Relaxed structures: Fm-3m Ac(110) on R-3m B(11-20)

3 cells of Ac(110) on 2 of B(11-20), with [1-1-2] along [2-201]; the film is strained by +4.2% and −0.1% in the plane and −1.8% along its normal. The learned potential PET-MAD placed the film on the substrate, for up to three pairs of terminations. DFT then relaxed up to 6 Å on each side of the interface, with the rest of the substrate held and the rest of the film rigid, and the same atoms of each slab alone.

The interface (Ac18B168), relaxed in r2SCAN+rVV10:
186
Lattice="0.2787 7.0191 0 -10.0747 0 0 0 0 40.96" pbc="T T F"
B -9.24 3.04 6.722
B -4.202 3.04 6.722
B -5.589 3.967 6.715
B -0.551 3.967 6.715
B -5.591 2.414 7.241
B -0.554 2.414 7.241
B -9.243 4.593 7.244
B -4.206 4.593 7.244
B -8.22 3.441 8.036
B -3.183 3.441 8.036
B -6.607 3.571 8.034
B -1.57 3.571 8.034
B -9.158 1.841 8.071
B -4.12 1.841 8.071
B -5.671 5.17 8.068
B -0.634 5.17 8.068
B -8.306 0.564 8.913
B -3.269 0.564 8.913
B -5.717 2.305 8.915
B -0.68 2.305 8.915
B -9.111 4.705 8.919
B -4.074 4.705 8.919
B -6.525 6.45 8.916
B -1.488 6.45 8.916
B -6.717 1.127 9.53
B -1.68 1.127 9.53
B -9.2 2.989 9.466
B -4.162 2.989 9.466
B -5.628 4.022 9.459
B -0.591 4.022 9.459
B -8.111 5.889 9.528
B -3.073 5.889 9.528
B -9.234 0.085 10.416
B -4.197 0.085 10.416
B -8.213 1.534 10.416
B -3.176 1.534 10.416
B -6.617 5.478 10.418
B -1.58 5.478 10.418
B -5.596 6.931 10.42
B -0.558 6.931 10.42
B -6.703 1.17 11.288
B -1.665 1.17 11.288
B -8.13 5.848 11.285
B -3.092 5.848 11.285
B -9.216 2.991 11.413
B -4.178 2.991 11.413
B -5.617 4.028 11.413
B -0.58 4.028 11.413
B -8.275 0.519 11.851
B -3.238 0.519 11.851
B -6.558 6.5 11.851
B -1.52 6.5 11.851
B -5.74 2.331 11.985
B -0.703 2.331 11.985
B -9.093 4.688 11.985
B -4.056 4.688 11.985
B -9.252 1.96 12.856
B -4.215 1.96 12.856
B -8.246 3.439 12.856
B -3.209 3.439 12.856
B -6.587 3.58 12.856
B -1.55 3.58 12.856
B -5.581 5.06 12.856
B -0.544 5.06 12.856
B -5.74 2.331 13.727
B -0.703 2.331 13.727
B -9.093 4.688 13.727
B -4.056 4.688 13.727
B -8.275 0.519 13.861
B -3.238 0.519 13.861
B -6.558 6.5 13.861
B -1.52 6.5 13.861
B -9.216 2.991 14.299
B -4.178 2.991 14.299
B -5.617 4.028 14.299
B -0.58 4.028 14.299
B -6.713 1.179 14.433
B -1.676 1.179 14.433
B -8.12 5.84 14.433
B -3.082 5.84 14.433
B -9.245 0.07 15.304
B -4.208 0.07 15.304
B -8.239 1.55 15.304
B -3.202 1.55 15.304
B -6.594 5.469 15.304
B -1.557 5.469 15.304
B -5.588 6.949 15.304
B -0.551 6.949 15.304
B -6.713 1.179 16.175
B -1.676 1.179 16.175
B -8.12 5.84 16.175
B -3.082 5.84 16.175
B -9.216 2.991 16.309
B -4.178 2.991 16.309
B -5.617 4.028 16.309
B -0.58 4.028 16.309
B -8.275 0.519 16.747
B -3.238 0.519 16.747
B -6.558 6.5 16.747
B -1.52 6.5 16.747
B -5.74 2.331 16.881
B -0.703 2.331 16.881
B -9.093 4.688 16.881
B -4.056 4.688 16.881
B -9.252 1.96 17.752
B -4.215 1.96 17.752
B -8.246 3.439 17.752
B -3.209 3.439 17.752
B -6.587 3.58 17.752
B -1.55 3.58 17.752
B -5.581 5.06 17.752
B -0.544 5.06 17.752
B -5.74 2.331 18.623
B -0.703 2.331 18.623
B -9.093 4.688 18.623
B -4.056 4.688 18.623
B -8.275 0.519 18.757
B -3.238 0.519 18.757
B -6.558 6.5 18.757
B -1.52 6.5 18.757
B -9.216 2.999 19.204
B -4.179 2.993 19.204
B -5.62 4.028 19.2
B -0.585 4.03 19.204
B -6.705 1.178 19.323
B -1.669 1.174 19.328
B -8.126 5.838 19.344
B -3.085 5.84 19.335
B -8.231 1.573 20.148
B -9.248 0.08 20.178
B -4.205 0.078 20.186
B -3.195 1.561 20.169
B -6.601 5.471 20.202
B -1.561 5.468 20.211
B -0.559 6.947 20.207
B -5.59 6.955 20.193
B -6.716 1.181 21.081
B -1.68 1.17 21.082
B -8.126 5.882 21.119
B -3.079 5.872 21.095
B -9.217 3.046 21.203
B -4.193 3.033 21.195
B -5.621 4.047 21.244
B -0.582 4.038 21.267
B -8.338 0.623 21.577
B -3.295 0.602 21.621
B -6.489 6.454 21.645
B -1.481 6.445 21.687
B -5.761 2.329 21.83
B -0.704 2.317 21.798
B -4.039 4.721 21.824
B -9.102 4.736 21.882
B -9.22 1.926 22.515
B -4.19 1.938 22.55
B -3.184 3.441 22.644
B -5.584 5.137 22.632
B -8.238 3.455 22.698
B -1.543 3.523 22.708
B -6.57 3.585 22.735
B -0.607 5.09 22.702
B -0.61 2.201 23.566
B -5.622 2.342 23.601
B -9.192 4.624 23.645
B -4.031 4.714 23.575
Ac -7.888 0.087 24.092
B -9.214 2.864 24.055
B -4.12 2.954 24.058
B -5.513 4.082 24.108
B -0.603 3.903 24.202
Ac -2.783 0.244 24.278
Ac -7.499 3.826 25.831
Ac -3.264 4.16 26.315
Ac -0.205 1.994 26.585
Ac -6.152 0.019 27.345
Ac -9.542 5.694 28.795
Ac -2.987 0.935 29.024
Ac -6.253 3.292 29.254
Ac -9.661 2.142 31.011
Ac -2.851 4.481 31.011
Ac -6.117 6.821 31.011
Ac -2.991 0.978 32.967
Ac -6.257 3.317 32.967
Ac -9.522 5.657 32.967
Ac -9.657 2.155 34.735
Ac -2.848 4.495 34.735
Ac -6.113 6.835 34.735

The strained slab of Fm-3m Ac(110) alone (Ac18), relaxed in r2SCAN+rVV10:
18
Lattice="0.2787 7.0191 0 -10.0747 0 0 0 0 22.4" pbc="T T F"
Ac -2.464 0.492 6.306
Ac -5.729 2.834 6.307
Ac -8.994 5.171 6.305
Ac -9.12 1.651 8.273
Ac -2.319 3.997 8.273
Ac -5.579 6.333 8.277
Ac -2.436 0.49 10.04
Ac -5.711 2.818 10.04
Ac -8.98 5.152 10.039
Ac -9.105 1.642 12.131
Ac -2.295 3.981 12.131
Ac -5.561 6.321 12.131
Ac -2.435 0.477 14.087
Ac -5.7 2.817 14.087
Ac -8.966 5.157 14.087
Ac -9.101 1.655 15.855
Ac -2.291 3.995 15.855
Ac -5.557 6.334 15.855
